Relaxed crystal structures

KMgBO3 (P213), relaxed in HSEsol:
{"group": "P2_13", "cell": {"a": 6.769}, "sites": [["K", "4a", 0.1329, 0.1329, 0.1329], ["Mg", "4a", 0.8554, 0.8554, 0.8554], ["B", "4a", 0.4069, 0.4069, 0.4069], ["O", "12b", 0.4175, 0.2558, 0.5404]]}

RbMgBO3 (P21/c), relaxed in r2SCAN:
{"group": "P2_1/c", "cell": {"a": 7.191, "b": 7.217, "c": 7.968, "beta": 119.38}, "sites": [["Rb", "4e", 0.3598, -0.1444, 0.6761], ["Mg", "4e", 0.9136, -0.068, 0.7992], ["B", "4e", 0.1852, 0.1753, 0.9112], ["O", "4e", 0.2095, 0.0266, 1.0294], ["O", "4e", 0.994, 0.1751, 0.7315], ["O", "4e", 0.3186, 0.3203, 0.9489]]}

RbMgBO3 (C2/m), relaxed in r2SCAN:
{"group": "C2/m", "cell": {"a": 9.435, "b": 5.469, "c": 7.394, "beta": 100.53}, "sites": [["Rb", "4i", 0.6224, 0, 0.3526], ["Mg", "4i", 0.915, 0, 0.1387], ["B", "4i", 0.2731, 0, 0.2074], ["O", "4i", 0.1242, 0, 0.1356], ["O", "8j", 0.3437, 0.2174, 0.246]]}
